Relaxed structures: F-43m ZnTe(111)A on P-3m1 CaMg2As2(0001)

4 cells of ZnTe(111)A on 4 of CaMg2As2(0001), with [1-10] along [11-20]; the film is strained by +0.8% and +0.8% in the plane and −0.3% along its normal. The learned potential PET-MAD placed the film on the substrate, for up to three pairs of terminations. DFT then relaxed up to 6 Å on each side of the interface, with the rest of the substrate held and the rest of the film rigid, and the same atoms of each slab alone.

The interface (24 As, 12 Ca, 24 Mg, 28 Te and 28 Zn atoms), relaxed in r2SCAN+rVV10:
116
Lattice="8.6709 0 0 -4.3354 7.5092 0 0 0 60.48" pbc="T T F"
Mg 2.165 1.256 7.76
Mg 6.5 1.256 7.76
Mg -0.003 5.011 7.76
Mg 4.333 5.011 7.76
As -0.002 2.506 8.379
As 4.334 2.506 8.379
As -2.17 6.261 8.379
As 2.166 6.261 8.379
Ca 0.004 0.004 10.213
Ca 4.339 0.004 10.213
Ca -2.164 3.759 10.213
Ca 2.171 3.759 10.213
As 2.168 1.251 11.96
As 6.503 1.251 11.96
As 0 5.006 11.96
As 4.336 5.006 11.96
Mg 0 2.503 12.779
Mg 4.335 2.503 12.779
Mg -2.168 6.258 12.779
Mg 2.168 6.258 12.779
Mg 2.168 1.252 14.681
Mg 6.503 1.252 14.681
Mg 0 5.006 14.681
Mg 4.335 5.006 14.681
As 0 2.503 15.499
As 4.335 2.503 15.499
As -2.168 6.258 15.499
As 2.168 6.258 15.499
Ca 0 0 17.279
Ca 4.335 0 17.279
Ca -2.168 3.755 17.279
Ca 2.168 3.755 17.279
As 2.168 1.252 19.059
As 6.503 1.252 19.059
As 0 5.006 19.059
As 4.335 5.006 19.059
Mg 0 2.503 19.878
Mg 4.335 2.503 19.878
Mg -2.168 6.258 19.878
Mg 2.168 6.258 19.878
Mg 2.168 1.252 21.78
Mg 6.503 1.252 21.78
Mg 0 5.006 21.78
Mg 4.335 5.006 21.78
As -0.002 2.516 22.61
As 4.338 2.506 22.565
As -2.159 6.253 22.61
As 2.157 6.254 22.613
Ca -0.002 0.004 24.373
Ca 4.336 0.137 24.377
Ca 2.281 3.694 24.376
Ca 6.398 3.698 24.386
As 0.019 5.028 25.906
As 2.166 1.259 26.146
As 6.483 1.278 26.226
As 4.34 4.997 26.203
Mg 0.013 2.452 26.907
Mg -2.218 6.307 26.906
Mg 2.23 6.3 26.899
Mg 4.303 2.504 27.151
Te -0.094 4.983 28.581
Zn 3.859 2.398 29.709
Zn 1.441 5.999 30.897
Zn -0.46 2.543 31.218
Zn -2.578 6.14 31.265
Te 3.763 7.391 31.369
Te 5.896 3.603 31.539
Te 3.84 0.077 31.557
Te 1.871 3.538 31.587
Zn 3.824 7.419 34.118
Zn 1.672 3.671 34.204
Zn 6.004 3.667 34.174
Zn -0.494 7.425 34.186
Te 1.671 1.164 35.039
Te 6.006 1.164 35.039
Te -0.497 4.918 35.039
Te 3.839 4.918 35.039
Zn 1.672 1.165 37.677
Zn 6.008 1.165 37.677
Zn -0.495 4.919 37.677
Zn 3.84 4.919 37.677
Te -0.497 2.415 38.542
Te 3.839 2.415 38.542
Te -2.664 6.17 38.542
Te 1.671 6.17 38.542
Zn -0.496 2.416 41.18
Zn 3.84 2.416 41.18
Zn -2.663 6.171 41.18
Zn 1.672 6.171 41.18
Te 1.671 3.667 42.044
Te 6.006 3.667 42.044
Te -0.497 7.421 42.044
Te 3.839 7.421 42.044
Zn 1.672 3.668 44.682
Zn 6.008 3.668 44.682
Zn -0.495 7.422 44.682
Zn 3.84 7.422 44.682
Te 1.671 1.164 45.547
Te 6.006 1.164 45.547
Te -0.497 4.918 45.547
Te 3.839 4.918 45.547
Zn 1.646 1.184 48.184
Zn 6.017 1.183 48.185
Zn -0.503 4.909 48.185
Zn 3.833 4.929 48.176
Te -0.505 2.426 49.021
Te 3.829 2.409 49.05
Te -2.659 6.189 49.053
Te 1.65 6.186 49.054
Zn -0.508 2.436 51.65
Zn 3.827 3.014 51.603
Zn -3.182 5.896 51.609
Zn 2.167 5.893 51.611
Te 1.616 3.657 52.742
Te 6.04 3.656 52.747
Te 3.827 7.493 52.742

The strained slab of F-43m ZnTe(111)A alone (28 Te and 28 Zn atoms), relaxed in r2SCAN+rVV10:
56
Lattice="8.6709 0 0 -4.3354 7.5092 0 0 0 38.4" pbc="T T F"
Te 0.339 4.443 7.009
Zn -0.196 2.76 8.887
Zn 1.51 5.766 8.883
Te 7.978 0.052 9.806
Zn -2.806 6.285 9.794
Zn 3.944 2.395 10.017
Te 6.147 3.705 10.115
Te -0.433 7.337 10.113
Te 1.786 3.629 10.439
Zn 3.818 7.469 12.594
Zn 6.025 3.686 12.777
Zn -0.472 7.45 12.778
Zn 1.695 3.69 12.989
Te 1.689 1.19 13.652
Te 6.025 1.19 13.652
Te -0.479 4.945 13.652
Te 3.857 4.945 13.652
Zn 1.69 1.191 16.29
Zn 6.026 1.191 16.29
Zn -0.477 4.946 16.29
Zn 3.858 4.946 16.29
Te -0.479 2.442 17.155
Te 3.857 2.442 17.155
Te -2.646 6.196 17.155
Te 1.689 6.196 17.155
Zn -0.477 2.443 19.793
Zn 3.858 2.443 19.793
Zn -2.645 6.197 19.793
Zn 1.69 6.197 19.793
Te 1.689 3.693 20.657
Te 6.025 3.693 20.657
Te -0.479 7.448 20.657
Te 3.857 7.448 20.657
Zn 1.69 3.694 23.296
Zn 6.026 3.694 23.296
Zn -0.477 7.449 23.296
Zn 3.858 7.449 23.296
Te 1.689 1.19 24.16
Te 6.025 1.19 24.16
Te -0.479 4.945 24.16
Te 3.857 4.945 24.16
Zn 1.664 1.211 26.797
Zn 6.035 1.209 26.798
Zn -0.485 4.935 26.798
Zn 3.851 4.955 26.789
Te -0.487 2.452 27.635
Te 3.848 2.435 27.663
Te -2.641 6.215 27.666
Te 1.668 6.213 27.667
Zn 3.845 3.04 30.216
Zn -3.163 5.922 30.222
Zn 2.186 5.919 30.224
Zn -0.49 2.462 30.263
Te 8.181 0.01 31.355
Te 1.634 3.683 31.355
Te 6.058 3.682 31.36
